Relaxed structures from a DFT study of an adlayer of CHC on Si/Ti-terminated C54-TiSi2(131) (axes a < b < c)

They can include metastable forms and reference structures, such as a clean host or a free molecule. Learned potentials proposed many of the starting structures, and made any amorphous part.

A slab (C6H3Si48Ti24), relaxed in rev-vdW-DF2 with the first 36 atoms held:
81
Lattice="11.2998 0 0 -0.3276 9.7828 0 0 0 25" pbc="T T F"
Ti 2.534 0.134 6.02
Si -0.004 1.211 6
Si 8.731 2.317 6.04
Ti 6.192 3.394 6.02
Si 3.653 4.472 6
Si 1.088 5.578 6.04
Ti 9.849 6.655 6.02
Si 7.311 7.733 6
Si 4.746 8.839 6.04
Si 6.667 0.95 6.575
Si 4.103 2.057 6.615
Ti 1.564 3.134 6.596
Si 10.325 4.211 6.575
Si 7.76 5.317 6.615
Ti 5.221 6.395 6.596
Si 2.682 7.472 6.575
Si 0.117 8.578 6.615
Ti 8.879 9.656 6.596
Si 4.083 0.167 8.302
Si 1.518 1.274 8.342
Ti 10.279 2.351 8.322
Si 7.74 3.428 8.302
Si 5.175 4.535 8.342
Ti 2.636 5.612 8.322
Si 0.098 6.689 8.302
Si 8.832 7.796 8.342
Ti 6.294 8.873 8.322
Si 8.189 1.013 8.918
Ti 5.651 2.09 8.898
Si 3.112 3.168 8.878
Si 0.547 4.274 8.918
Ti 9.308 5.351 8.898
Si 6.769 6.428 8.878
Si 4.204 7.535 8.918
Ti 1.666 8.612 8.898
Si 10.427 9.69 8.878
Si 0.51 2.39 10.549
Si 5.639 0.201 10.595
Ti 3.049 1.292 10.595
Si 4.169 5.644 10.621
Si 7.842 8.909 10.614
Si 9.24 3.522 10.667
Ti 6.685 4.592 10.672
Si 1.596 6.788 10.708
Ti 10.364 7.856 10.67
Si 7.194 2.145 11.165
Si 10.845 5.408 11.161
Ti 5.747 7.545 11.221
Si 3.26 8.668 11.189
Si 0.94 0.021 11.274
Ti 9.725 1.055 11.252
Si 4.577 3.242 11.3
Ti 2.079 4.308 11.295
Si 8.261 6.522 11.267
Si 4.714 1.183 12.749
Si 1.923 2.363 12.814
Ti 7.134 0.286 12.92
Ti 10.862 3.549 12.921
Ti 3.154 6.839 12.896
Si 0.662 7.882 12.94
Si 8.252 4.611 13.02
Si 9.376 8.982 12.967
Si 5.652 5.765 13.085
Si 8.851 2.213 13.415
Ti 9.844 6.513 13.432
Ti 2.612 0.101 13.5
Ti 6.162 3.165 13.508
Si 3.655 4.432 13.471
Si 7.276 7.571 13.479
Si -0.005 1.053 13.586
Si 1.123 5.551 13.578
Si 4.808 8.588 13.59
C 3.368 1.776 14.233
C 11.016 5.035 14.517
C 7.622 1.735 14.606
C 3.959 3.025 14.647
C 9.704 4.634 14.587
C 6.356 1.493 14.888
H 9.188 4.196 15.448
H 5.798 1.033 15.701
H 4.168 3.191 15.714

A slab (C10H5Si48Ti24), relaxed in rev-vdW-DF2 with the first 36 atoms held:
87
Lattice="11.2998 0 0 -0.3276 9.7828 0 0 0 25" pbc="T T F"
Ti 2.534 0.134 6.02
Si -0.004 1.211 6
Si 8.731 2.317 6.04
Ti 6.192 3.394 6.02
Si 3.653 4.472 6
Si 1.088 5.578 6.04
Ti 9.849 6.655 6.02
Si 7.311 7.733 6
Si 4.746 8.839 6.04
Si 6.667 0.95 6.575
Si 4.103 2.057 6.615
Ti 1.564 3.134 6.596
Si 10.325 4.211 6.575
Si 7.76 5.317 6.615
Ti 5.221 6.395 6.596
Si 2.682 7.472 6.575
Si 0.117 8.578 6.615
Ti 8.879 9.656 6.596
Si 4.083 0.167 8.302
Si 1.518 1.274 8.342
Ti 10.279 2.351 8.322
Si 7.74 3.428 8.302
Si 5.175 4.535 8.342
Ti 2.636 5.612 8.322
Si 0.098 6.689 8.302
Si 8.832 7.796 8.342
Ti 6.294 8.873 8.322
Si 8.189 1.013 8.918
Ti 5.651 2.09 8.898
Si 3.112 3.168 8.878
Si 0.547 4.274 8.918
Ti 9.308 5.351 8.898
Si 6.769 6.428 8.878
Si 4.204 7.535 8.918
Ti 1.666 8.612 8.898
Si 10.427 9.69 8.878
Si 5.607 0.207 10.607
Ti 3.049 1.299 10.59
Si 0.513 2.379 10.551
Si 9.279 3.461 10.605
Ti 6.707 4.548 10.592
Si 4.171 5.652 10.554
Si 7.834 8.902 10.614
Si 1.579 6.787 10.68
Ti 10.347 7.849 10.663
Si 7.22 2.132 11.177
Si 10.843 5.408 11.17
Si 3.212 8.665 11.166
Ti 9.737 1.019 11.256
Si 4.577 3.273 11.301
Ti 2.091 4.313 11.277
Si 8.237 6.5 11.297
Ti 5.749 7.561 11.305
Si 0.632 9.78 11.298
Si 4.652 1.268 12.745
Si 1.939 2.395 12.822
Si 8.322 4.479 12.78
Ti 7.098 0.324 12.932
Ti 10.812 3.542 12.914
Si 5.628 5.647 12.859
Ti 3.196 6.83 12.918
Si 9.362 8.973 13.035
Si 0.609 7.898 13.052
Si 1.141 5.525 13.404
Si 8.899 2.13 13.485
Si 3.624 4.41 13.484
Ti 9.818 6.43 13.509
Si 7.333 7.696 13.509
Ti 2.588 0.107 13.56
Si -0.009 1.026 13.564
Ti 6.226 3.253 13.618
Si 4.823 8.739 13.588
C 3.331 1.838 14.24
C 6.973 5.045 14.227
C 3.387 8.272 14.504
C 7.634 1.679 14.638
C -0.046 4.99 14.611
C 2.058 7.901 14.579
C 3.937 3.062 14.71
C 7.625 6.278 14.659
C 9.992 4.652 14.826
C 6.376 1.543 14.989
H 1.557 7.482 15.459
H 9.401 4.244 15.645
H 7.923 6.397 15.713
H 5.829 1.084 15.812
H 4.152 3.215 15.776

A slab (C10H5Si48Ti24), relaxed in rev-vdW-DF2 with the first 36 atoms held:
87
Lattice="11.2998 0 0 -0.3276 9.7828 0 0 0 25" pbc="T T F"
Ti 2.534 0.134 6.02
Si -0.004 1.211 6
Si 8.731 2.317 6.04
Ti 6.192 3.394 6.02
Si 3.653 4.472 6
Si 1.088 5.578 6.04
Ti 9.849 6.655 6.02
Si 7.311 7.733 6
Si 4.746 8.839 6.04
Si 6.667 0.95 6.575
Si 4.103 2.057 6.615
Ti 1.564 3.134 6.596
Si 10.325 4.211 6.575
Si 7.76 5.317 6.615
Ti 5.221 6.395 6.596
Si 2.682 7.472 6.575
Si 0.117 8.578 6.615
Ti 8.879 9.656 6.596
Si 4.083 0.167 8.302
Si 1.518 1.274 8.342
Ti 10.279 2.351 8.322
Si 7.74 3.428 8.302
Si 5.175 4.535 8.342
Ti 2.636 5.612 8.322
Si 0.098 6.689 8.302
Si 8.832 7.796 8.342
Ti 6.294 8.873 8.322
Si 8.189 1.013 8.918
Ti 5.651 2.09 8.898
Si 3.112 3.168 8.878
Si 0.547 4.274 8.918
Ti 9.308 5.351 8.898
Si 6.769 6.428 8.878
Si 4.204 7.535 8.918
Ti 1.666 8.612 8.898
Si 10.427 9.69 8.878
Si 0.52 2.377 10.615
Si 9.266 3.461 10.593
Ti 6.704 4.559 10.585
Si 4.172 5.639 10.555
Si 1.639 6.719 10.602
Ti 10.365 7.809 10.585
Si 7.829 8.914 10.552
Si 5.565 0.262 10.678
Ti 3.032 1.328 10.663
Si 7.194 2.141 11.167
Si 10.879 5.394 11.187
Si 3.204 8.668 11.17
Ti 9.734 1.041 11.309
Si 4.619 3.255 11.3
Ti 2.105 4.277 11.252
Si 8.233 6.54 11.292
Ti 5.75 7.573 11.278
Si 0.595 9.759 11.294
Si 8.302 4.54 12.719
Si 5.599 5.657 12.829
Si 0.671 7.726 12.763
Si 9.281 8.904 12.847
Ti 7.18 0.302 12.92
Ti 3.16 6.796 12.92
Si 2.056 2.449 13.041
Ti 10.74 3.588 12.963
Si 4.592 1.378 13.063
Si 4.794 8.784 13.401
Si 0.033 1.148 13.493
Si 1.223 5.405 13.506
Si 7.288 7.665 13.493
Ti 2.172 9.684 13.506
Si 8.8 2.226 13.575
Ti 6.255 3.368 13.561
Si 3.642 4.29 13.571
Ti 9.877 6.544 13.58
C 7.014 5.093 14.241
C 10.632 8.287 14.247
C 7.381 1.746 14.506
C 6.049 1.38 14.581
C 3.613 8.248 14.613
C -0.054 4.982 14.675
C 7.645 6.308 14.706
C -0.014 9.523 14.664
C 2.355 7.901 14.834
C 10.064 4.47 14.915
H 5.55 0.965 15.464
H 1.766 7.501 15.657
H 0.256 9.657 15.724
H 9.411 4.277 15.761
H 7.85 6.466 15.774

A slab (C10H5Si48Ti24), relaxed in rev-vdW-DF2 with the first 36 atoms held:
87
Lattice="11.2998 0 0 -0.3276 9.7828 0 0 0 25" pbc="T T F"
Ti 2.534 0.134 6.02
Si -0.004 1.211 6
Si 8.731 2.317 6.04
Ti 6.192 3.394 6.02
Si 3.653 4.472 6
Si 1.088 5.578 6.04
Ti 9.849 6.655 6.02
Si 7.311 7.733 6
Si 4.746 8.839 6.04
Si 6.667 0.95 6.575
Si 4.103 2.057 6.615
Ti 1.564 3.134 6.596
Si 10.325 4.211 6.575
Si 7.76 5.317 6.615
Ti 5.221 6.395 6.596
Si 2.682 7.472 6.575
Si 0.117 8.578 6.615
Ti 8.879 9.656 6.596
Si 4.083 0.167 8.302
Si 1.518 1.274 8.342
Ti 10.279 2.351 8.322
Si 7.74 3.428 8.302
Si 5.175 4.535 8.342
Ti 2.636 5.612 8.322
Si 0.098 6.689 8.302
Si 8.832 7.796 8.342
Ti 6.294 8.873 8.322
Si 8.189 1.013 8.918
Ti 5.651 2.09 8.898
Si 3.112 3.168 8.878
Si 0.547 4.274 8.918
Ti 9.308 5.351 8.898
Si 6.769 6.428 8.878
Si 4.204 7.535 8.918
Ti 1.666 8.612 8.898
Si 10.427 9.69 8.878
Si 0.521 2.376 10.614
Si 9.267 3.46 10.592
Ti 6.705 4.559 10.586
Si 4.173 5.639 10.556
Si 1.641 6.719 10.601
Ti 10.366 7.809 10.584
Si 7.828 8.914 10.553
Si 5.565 0.262 10.678
Ti 3.032 1.329 10.664
Si 7.194 2.14 11.166
Si 10.881 5.393 11.187
Si 3.205 8.669 11.17
Ti 9.735 1.041 11.309
Si 4.62 3.255 11.3
Ti 2.107 4.276 11.25
Si 8.233 6.541 11.289
Ti 5.75 7.573 11.278
Si 0.594 9.76 11.295
Si 8.303 4.542 12.716
Si 5.597 5.657 12.83
Si 0.671 7.725 12.759
Si 9.28 8.904 12.846
Ti 7.18 0.301 12.92
Ti 3.159 6.796 12.92
Si 2.059 2.448 13.041
Ti 10.739 3.588 12.97
Si 4.593 1.379 13.065
Si 4.793 8.783 13.401
Si 0.038 1.144 13.49
Si 1.22 5.407 13.506
Si 7.287 7.665 13.492
Ti 2.174 9.682 13.506
Si 8.798 2.227 13.57
Ti 6.256 3.368 13.558
Si 3.639 4.292 13.573
Ti 9.879 6.55 13.578
C 7.014 5.092 14.24
C 10.636 8.286 14.25
C 7.383 1.745 14.505
C 6.051 1.38 14.581
C 3.613 8.247 14.614
C -0.058 4.987 14.681
C 7.648 6.305 14.703
C -0.008 9.522 14.664
C 2.357 7.899 14.838
C 10.084 4.42 14.922
H 5.553 0.966 15.465
H 1.768 7.502 15.662
H 0.257 9.657 15.725
H 9.42 4.261 15.767
H 7.861 6.463 15.77

A slab (C10H5Si48Ti24), relaxed in rev-vdW-DF2 with the first 36 atoms held:
87
Lattice="11.2998 0 0 -0.3276 9.7828 0 0 0 25" pbc="T T F"
Ti 2.534 0.134 6.02
Si -0.004 1.211 6
Si 8.731 2.317 6.04
Ti 6.192 3.394 6.02
Si 3.653 4.472 6
Si 1.088 5.578 6.04
Ti 9.849 6.655 6.02
Si 7.311 7.733 6
Si 4.746 8.839 6.04
Si 6.667 0.95 6.575
Si 4.103 2.057 6.615
Ti 1.564 3.134 6.596
Si 10.325 4.211 6.575
Si 7.76 5.317 6.615
Ti 5.221 6.395 6.596
Si 2.682 7.472 6.575
Si 0.117 8.578 6.615
Ti 8.879 9.656 6.596
Si 4.083 0.167 8.302
Si 1.518 1.274 8.342
Ti 10.279 2.351 8.322
Si 7.74 3.428 8.302
Si 5.175 4.535 8.342
Ti 2.636 5.612 8.322
Si 0.098 6.689 8.302
Si 8.832 7.796 8.342
Ti 6.294 8.873 8.322
Si 8.189 1.013 8.918
Ti 5.651 2.09 8.898
Si 3.112 3.168 8.878
Si 0.547 4.274 8.918
Ti 9.308 5.351 8.898
Si 6.769 6.428 8.878
Si 4.204 7.535 8.918
Ti 1.666 8.612 8.898
Si 10.427 9.69 8.878
Si 5.625 0.197 10.602
Ti 3.051 1.286 10.584
Si 0.514 2.391 10.552
Si 4.177 5.638 10.615
Si 1.624 6.721 10.593
Ti 10.362 7.819 10.585
Si 7.83 8.9 10.555
Si 9.223 3.523 10.677
Ti 6.689 4.589 10.663
Si 7.19 2.147 11.17
Si 10.852 5.402 11.168
Si 3.237 8.654 11.187
Si 0.919 0.017 11.291
Ti 9.735 1.05 11.277
Si 4.58 3.237 11.294
Ti 2.092 4.301 11.308
Si 8.277 6.516 11.3
Ti 5.763 7.537 11.252
Si 0.661 7.799 12.719
Si 4.657 1.204 12.764
Si 1.964 2.381 12.846
Si 9.257 8.917 12.828
Ti 7.146 0.273 12.919
Ti 10.837 3.562 12.919
Si 5.714 5.709 13.043
Ti 3.097 6.848 12.964
Si 8.25 4.638 13.062
Si 8.78 2.26 13.403
Si -0.029 1.143 13.494
Ti 6.158 3.16 13.505
Si 3.691 4.407 13.491
Si 4.881 8.665 13.503
Ti 2.563 0.022 13.579
Si 1.158 5.484 13.575
Ti 9.912 6.627 13.559
Si 7.3 7.55 13.572
C 3.317 1.764 14.247
C 10.67 8.352 14.239
C 11.039 5.005 14.506
C 7.596 1.723 14.612
C 9.707 4.639 14.582
C 3.972 3 14.664
C 3.606 8.243 14.675
C 0.003 9.566 14.703
C 6.338 1.376 14.831
C 2.427 7.724 14.916
H 9.207 4.226 15.465
H 5.75 0.974 15.654
H 4.242 3.133 15.723
H 1.772 7.538 15.763
H 0.217 9.722 15.77

A slab (C12H6Si48Ti24), relaxed in rev-vdW-DF2 with the first 36 atoms held:
90
Lattice="11.2998 0 0 -0.3276 9.7828 0 0 0 25" pbc="T T F"
Ti 2.534 0.134 6.02
Si -0.004 1.211 6
Si 8.731 2.317 6.04
Ti 6.192 3.394 6.02
Si 3.653 4.472 6
Si 1.088 5.578 6.04
Ti 9.849 6.655 6.02
Si 7.311 7.733 6
Si 4.746 8.839 6.04
Si 6.667 0.95 6.575
Si 4.103 2.057 6.615
Ti 1.564 3.134 6.596
Si 10.325 4.211 6.575
Si 7.76 5.317 6.615
Ti 5.221 6.395 6.596
Si 2.682 7.472 6.575
Si 0.117 8.578 6.615
Ti 8.879 9.656 6.596
Si 4.083 0.167 8.302
Si 1.518 1.274 8.342
Ti 10.279 2.351 8.322
Si 7.74 3.428 8.302
Si 5.175 4.535 8.342
Ti 2.636 5.612 8.322
Si 0.098 6.689 8.302
Si 8.832 7.796 8.342
Ti 6.294 8.873 8.322
Si 8.189 1.013 8.918
Ti 5.651 2.09 8.898
Si 3.112 3.168 8.878
Si 0.547 4.274 8.918
Ti 9.308 5.351 8.898
Si 6.769 6.428 8.878
Si 4.204 7.535 8.918
Ti 1.666 8.612 8.898
Si 10.427 9.69 8.878
Si 5.618 0.201 10.599
Ti 3.049 1.291 10.589
Si 0.511 2.377 10.573
Si 9.275 3.461 10.599
Ti 6.707 4.552 10.589
Si 4.169 5.638 10.573
Si 1.633 6.722 10.599
Ti 10.364 7.813 10.589
Si 7.826 8.899 10.573
Si 7.223 2.144 11.197
Si 10.88 5.405 11.197
Si 3.238 8.666 11.197
Ti 9.745 1.02 11.295
Si 4.587 3.258 11.273
Ti 2.103 4.281 11.295
Si 8.244 6.519 11.273
Ti 5.76 7.542 11.295
Si 0.602 9.78 11.273
Si 4.632 1.238 12.75
Si 8.29 4.499 12.75
Si 0.648 7.76 12.75
Si 1.92 2.383 12.872
Si 5.578 5.644 12.872
Si 9.235 8.905 12.872
Ti 7.102 0.316 12.953
Ti 10.76 3.577 12.953
Ti 3.117 6.837 12.953
Si 11.255 1.114 13.479
Si 8.804 2.214 13.512
Si 3.612 4.375 13.479
Si 1.162 5.475 13.513
Si 7.269 7.636 13.479
Si 4.818 8.737 13.512
Ti 2.568 0.018 13.564
Ti 6.225 3.279 13.564
Ti 9.882 6.54 13.564
C 3.304 1.75 14.26
C 6.962 5.011 14.26
C 10.619 8.272 14.26
C 7.574 1.709 14.693
C 3.969 2.983 14.661
C -0.068 4.97 14.693
C 7.627 6.244 14.661
C 3.59 8.231 14.693
C -0.016 9.505 14.66
C 6.403 1.154 14.896
C 10.06 4.415 14.896
C 2.418 7.676 14.897
H 5.733 0.952 15.728
H 4.256 3.127 15.713
H 9.389 4.213 15.727
H 7.914 6.388 15.713
H 1.748 7.473 15.728
H 0.272 9.648 15.713

A slab (C12H6Si48Ti24), relaxed in rev-vdW-DF2 with the first 36 atoms held:
90
Lattice="11.2998 0 0 -0.3276 9.7828 0 0 0 25" pbc="T T F"
Ti 2.534 0.134 6.02
Si -0.004 1.211 6
Si 8.731 2.317 6.04
Ti 6.192 3.394 6.02
Si 3.653 4.472 6
Si 1.088 5.578 6.04
Ti 9.849 6.655 6.02
Si 7.311 7.733 6
Si 4.746 8.839 6.04
Si 6.667 0.95 6.575
Si 4.103 2.057 6.615
Ti 1.564 3.134 6.596
Si 10.325 4.211 6.575
Si 7.76 5.317 6.615
Ti 5.221 6.395 6.596
Si 2.682 7.472 6.575
Si 0.117 8.578 6.615
Ti 8.879 9.656 6.596
Si 4.083 0.167 8.302
Si 1.518 1.274 8.342
Ti 10.279 2.351 8.322
Si 7.74 3.428 8.302
Si 5.175 4.535 8.342
Ti 2.636 5.612 8.322
Si 0.098 6.689 8.302
Si 8.832 7.796 8.342
Ti 6.294 8.873 8.322
Si 8.189 1.013 8.918
Ti 5.651 2.09 8.898
Si 3.112 3.168 8.878
Si 0.547 4.274 8.918
Ti 9.308 5.351 8.898
Si 6.769 6.428 8.878
Si 4.204 7.535 8.918
Ti 1.666 8.612 8.898
Si 10.427 9.69 8.878
Si 5.591 0.244 10.637
Si 0.494 2.38 10.563
Si 9.264 3.46 10.597
Ti 6.69 4.563 10.608
Si 4.183 5.631 10.562
Si 1.642 6.72 10.599
Ti 10.364 7.815 10.594
Si 7.824 8.908 10.554
Ti 3.029 1.338 10.681
Si 7.198 2.14 11.162
Si 10.875 5.394 11.172
Si 3.222 8.678 11.158
Ti 9.73 1.028 11.302
Ti 2.092 4.276 11.257
Si 8.238 6.531 11.29
Ti 5.758 7.568 11.28
Si 0.6 9.763 11.27
Si 4.599 3.254 11.369
Si 8.342 4.519 12.729
Si 0.64 7.757 12.755
Si 9.249 8.883 12.843
Ti 7.176 0.305 12.918
Ti 10.77 3.568 12.918
Si 5.671 5.692 12.875
Si 1.849 2.422 12.967
Ti 3.122 6.862 12.95
Si 4.681 1.377 13.071
Si 1.19 5.458 13.448
Si 4.796 8.776 13.405
Si 11.214 1.12 13.5
Ti 6.329 3.375 13.524
Si 3.688 4.383 13.48
Si 7.26 7.683 13.526
Ti 2.226 9.729 13.517
Si 8.811 2.219 13.558
Ti 9.866 6.478 13.606
C 7.057 5.1 14.249
C 10.586 8.265 14.225
C 3.122 1.686 14.355
C 7.431 1.731 14.536
C 6.093 1.45 14.628
C 2.962 3.058 14.64
C 0.003 4.921 14.649
C 0 9.464 14.609
C 7.65 6.334 14.732
C 3.647 8.265 14.671
C 2.558 7.573 14.927
C 10.041 4.759 14.979
H 2.263 3.365 15.434
H 5.565 1.022 15.489
H 0.435 9.554 15.617
H 9.485 4.304 15.796
H 7.836 6.49 15.802
H 1.919 7.396 15.791

A slab (C12H6Si48Ti24), relaxed in rev-vdW-DF2 with the first 36 atoms held:
90
Lattice="11.2998 0 0 -0.3276 9.7828 0 0 0 25" pbc="T T F"
Ti 2.534 0.134 6.02
Si -0.004 1.211 6
Si 8.731 2.317 6.04
Ti 6.192 3.394 6.02
Si 3.653 4.472 6
Si 1.088 5.578 6.04
Ti 9.849 6.655 6.02
Si 7.311 7.733 6
Si 4.746 8.839 6.04
Si 6.667 0.95 6.575
Si 4.103 2.057 6.615
Ti 1.564 3.134 6.596
Si 10.325 4.211 6.575
Si 7.76 5.317 6.615
Ti 5.221 6.395 6.596
Si 2.682 7.472 6.575
Si 0.117 8.578 6.615
Ti 8.879 9.656 6.596
Si 4.083 0.167 8.302
Si 1.518 1.274 8.342
Ti 10.279 2.351 8.322
Si 7.74 3.428 8.302
Si 5.175 4.535 8.342
Ti 2.636 5.612 8.322
Si 0.098 6.689 8.302
Si 8.832 7.796 8.342
Ti 6.294 8.873 8.322
Si 8.189 1.013 8.918
Ti 5.651 2.09 8.898
Si 3.112 3.168 8.878
Si 0.547 4.274 8.918
Ti 9.308 5.351 8.898
Si 6.769 6.428 8.878
Si 4.204 7.535 8.918
Ti 1.666 8.612 8.898
Si 10.427 9.69 8.878
Si 5.611 0.212 10.614
Ti 3.048 1.291 10.601
Si 0.508 2.382 10.568
Si 9.269 3.473 10.613
Ti 6.705 4.552 10.601
Si 4.165 5.643 10.568
Si 1.626 6.734 10.614
Ti 10.363 7.813 10.6
Si 7.822 8.904 10.567
Si 7.219 2.147 11.184
Si 10.876 5.408 11.184
Si 3.233 8.669 11.184
Ti 9.732 1.024 11.294
Si 4.581 3.258 11.287
Ti 2.089 4.286 11.296
Si 8.239 6.519 11.286
Ti 5.747 7.546 11.296
Si 0.596 9.78 11.287
Si 4.644 1.25 12.785
Si 8.301 4.511 12.784
Si 0.659 7.774 12.785
Ti 7.131 0.328 12.916
Si 1.925 2.385 12.871
Ti 10.788 3.589 12.916
Si 5.582 5.644 12.87
Ti 3.146 6.85 12.917
Si 9.239 8.907 12.871
Si 11.242 1.153 13.491
Si 8.844 2.205 13.488
Si 3.599 4.414 13.491
Si 1.2 5.467 13.487
Si 7.257 7.674 13.49
Si 4.859 8.727 13.489
Ti 6.227 3.251 13.611
Ti 9.884 6.513 13.611
Ti 2.242 9.773 13.613
C 3.284 1.782 14.242
C 6.941 5.042 14.24
C 10.598 8.303 14.241
C 7.627 1.656 14.651
C 3.914 3.022 14.672
C -0.016 4.918 14.652
C 7.571 6.282 14.671
C 3.642 8.179 14.652
C -0.071 9.543 14.671
C 6.357 1.529 14.969
C 10.015 4.791 14.97
C 2.372 8.05 14.969
H 4.206 3.158 15.722
H 7.86 6.418 15.722
H 0.219 9.679 15.722
H 5.791 1.045 15.764
H 9.449 4.307 15.765
H 1.808 7.564 15.764

A slab (C12H6Si48Ti24), relaxed in rev-vdW-DF2 with the first 36 atoms held:
90
Lattice="11.2998 0 0 -0.3276 9.7828 0 0 0 25" pbc="T T F"
Ti 2.534 0.134 6.02
Si -0.004 1.211 6
Si 8.731 2.317 6.04
Ti 6.192 3.394 6.02
Si 3.653 4.472 6
Si 1.088 5.578 6.04
Ti 9.849 6.655 6.02
Si 7.311 7.733 6
Si 4.746 8.839 6.04
Si 6.667 0.95 6.575
Si 4.103 2.057 6.615
Ti 1.564 3.134 6.596
Si 10.325 4.211 6.575
Si 7.76 5.317 6.615
Ti 5.221 6.395 6.596
Si 2.682 7.472 6.575
Si 0.117 8.578 6.615
Ti 8.879 9.656 6.596
Si 4.083 0.167 8.302
Si 1.518 1.274 8.342
Ti 10.279 2.351 8.322
Si 7.74 3.428 8.302
Si 5.175 4.535 8.342
Ti 2.636 5.612 8.322
Si 0.098 6.689 8.302
Si 8.832 7.796 8.342
Ti 6.294 8.873 8.322
Si 8.189 1.013 8.918
Ti 5.651 2.09 8.898
Si 3.112 3.168 8.878
Si 0.547 4.274 8.918
Ti 9.308 5.351 8.898
Si 6.769 6.428 8.878
Si 4.204 7.535 8.918
Ti 1.666 8.612 8.898
Si 10.427 9.69 8.878
Si 5.591 0.244 10.637
Si 0.495 2.38 10.562
Si 9.264 3.46 10.597
Ti 6.69 4.562 10.607
Si 4.183 5.631 10.562
Si 1.643 6.719 10.599
Ti 10.365 7.815 10.595
Si 7.824 8.907 10.554
Ti 3.029 1.337 10.681
Si 7.199 2.14 11.161
Si 10.875 5.394 11.171
Si 3.222 8.677 11.158
Ti 9.731 1.028 11.302
Ti 2.092 4.275 11.257
Si 8.239 6.531 11.29
Ti 5.758 7.568 11.28
Si 0.6 9.761 11.269
Si 4.6 3.253 11.368
Si 8.343 4.519 12.728
Si 0.64 7.755 12.756
Si 9.249 8.881 12.841
Ti 7.177 0.305 12.918
Ti 10.771 3.567 12.915
Si 5.672 5.691 12.876
Si 1.85 2.421 12.966
Ti 3.124 6.859 12.951
Si 4.682 1.375 13.072
Si 1.192 5.456 13.449
Si 4.797 8.775 13.403
Si 11.216 1.12 13.499
Ti 6.33 3.374 13.524
Si 3.689 4.38 13.48
Si 7.261 7.683 13.526
Ti 2.227 9.728 13.516
Si 8.813 2.219 13.557
Ti 9.867 6.476 13.607
C 7.059 5.1 14.249
C 10.585 8.266 14.221
C 3.123 1.684 14.355
C 7.431 1.73 14.535
C 6.094 1.447 14.626
C 2.962 3.056 14.64
C 0.004 4.919 14.649
C 0 9.464 14.607
C 7.653 6.334 14.732
C 3.652 8.263 14.672
C 2.564 7.57 14.93
C 10.042 4.756 14.978
H 2.264 3.364 15.435
H 5.565 1.019 15.487
H 0.438 9.554 15.614
H 9.486 4.298 15.793
H 7.835 6.493 15.802
H 1.923 7.399 15.793

A slab (C14H7Si48Ti24), relaxed in rev-vdW-DF2 with the first 36 atoms held:
93
Lattice="11.2998 0 0 -0.3276 9.7828 0 0 0 25" pbc="T T F"
Ti 2.534 0.134 6.02
Si -0.004 1.211 6
Si 8.731 2.317 6.04
Ti 6.192 3.394 6.02
Si 3.653 4.472 6
Si 1.088 5.578 6.04
Ti 9.849 6.655 6.02
Si 7.311 7.733 6
Si 4.746 8.839 6.04
Si 6.667 0.95 6.575
Si 4.103 2.057 6.615
Ti 1.564 3.134 6.596
Si 10.325 4.211 6.575
Si 7.76 5.317 6.615
Ti 5.221 6.395 6.596
Si 2.682 7.472 6.575
Si 0.117 8.578 6.615
Ti 8.879 9.656 6.596
Si 4.083 0.167 8.302
Si 1.518 1.274 8.342
Ti 10.279 2.351 8.322
Si 7.74 3.428 8.302
Si 5.175 4.535 8.342
Ti 2.636 5.612 8.322
Si 0.098 6.689 8.302
Si 8.832 7.796 8.342
Ti 6.294 8.873 8.322
Si 8.189 1.013 8.918
Ti 5.651 2.09 8.898
Si 3.112 3.168 8.878
Si 0.547 4.274 8.918
Ti 9.308 5.351 8.898
Si 6.769 6.428 8.878
Si 4.204 7.535 8.918
Ti 1.666 8.612 8.898
Si 10.427 9.69 8.878
Si 5.598 0.239 10.641
Si 0.491 2.37 10.56
Si 9.273 3.459 10.595
Ti 6.713 4.563 10.599
Si 4.167 5.625 10.599
Si 1.647 6.739 10.597
Ti 10.37 7.816 10.597
Si 7.822 8.908 10.551
Ti 3.033 1.36 10.702
Si 7.206 2.141 11.174
Ti 2.061 4.28 11.178
Si 10.893 5.408 11.171
Si 3.22 8.693 11.159
Ti 9.734 1.018 11.293
Si 8.239 6.541 11.296
Ti 5.747 7.562 11.287
Si 0.604 9.752 11.292
Si 4.624 3.274 11.355
Si 8.379 4.517 12.708
Si 5.568 5.614 12.841
Si 0.689 7.692 12.788
Si 9.255 8.88 12.846
Ti 7.192 0.318 12.935
Ti 10.804 3.584 12.908
Ti 3.175 6.828 12.895
Si 1.919 2.471 12.96
Si 4.714 1.435 13.137
Si 4.816 8.775 13.37
Si -0.03 1.136 13.451
Ti 6.384 3.373 13.535
Si 1.356 5.345 13.489
Si 7.257 7.668 13.486
Ti 2.22 9.724 13.523
Si 8.851 2.223 13.573
Ti 9.885 6.485 13.608
C 7.086 5.087 14.243
C 10.603 8.274 14.215
C 3.163 1.693 14.327
Si 4.014 4.594 14.422
C 7.479 1.724 14.556
C 0.046 4.92 14.605
C 3.675 8.214 14.612
C -0.03 9.501 14.608
C 6.136 1.48 14.68
C 2.935 3.046 14.682
C 7.634 6.326 14.701
C 2.426 7.995 14.93
C 10.094 4.809 14.99
H 2.125 3.229 15.413
H 5.621 1.035 15.54
H 0.328 9.621 15.64
H 1.866 7.545 15.746
H 9.569 4.342 15.823
H 7.822 6.5 15.769
C 4.3 5.286 16.089
C 4.478 5.782 17.189
H 4.642 6.215 18.155
